Relaxed surfaces of VPO5 (P4/n)

Miller indices refer to the conventional cell with roughly a = 6.0 Å, c = 4.3 Å. A slab's termination, or an adsorbate's site, needn't be the most stable one. Unless it was free, the lattice is the bulk crystal's, which may come from another functional.

A (001) slab (30 O, 6 P and 6 V atoms), relaxed in r2SCAN+rVV10:
42
Lattice="6.0057 0 0 0 6.0057 0 0 0 28.7066" pbc="T T F"
O 4.504 4.504 7.252
V 4.504 4.504 8.801
O 4.847 0.309 9.179
O 4.161 2.694 9.179
O 0.309 4.161 9.179
O 2.694 4.847 9.179
P 4.504 1.501 10.065
P 1.501 4.504 10.065
O 3.293 1.175 10.952
O 5.716 1.827 10.952
O 1.827 3.293 10.952
O 1.175 5.716 10.952
V 1.501 1.501 11.375
O 4.504 4.504 11.523
O 1.501 1.501 12.949
V 4.504 4.504 13.096
O 4.826 0.302 13.461
O 4.182 2.701 13.461
O 0.302 4.182 13.461
O 2.701 4.826 13.461
P 4.504 1.501 14.353
P 1.501 4.504 14.353
O 3.305 1.179 15.246
O 5.704 1.823 15.246
O 1.823 3.305 15.246
O 1.179 5.704 15.246
V 1.501 1.501 15.611
O 4.504 4.504 15.758
O 1.501 1.501 17.183
V 4.504 4.504 17.332
O 4.83 0.29 17.754
O 4.178 2.713 17.754
O 0.29 4.178 17.754
O 2.713 4.83 17.754
P 4.504 1.501 18.641
P 1.501 4.504 18.641
O 3.312 1.158 19.528
O 5.697 1.845 19.528
O 1.845 3.312 19.528
O 1.158 5.697 19.528
V 1.501 1.501 19.905
O 1.501 1.501 21.455
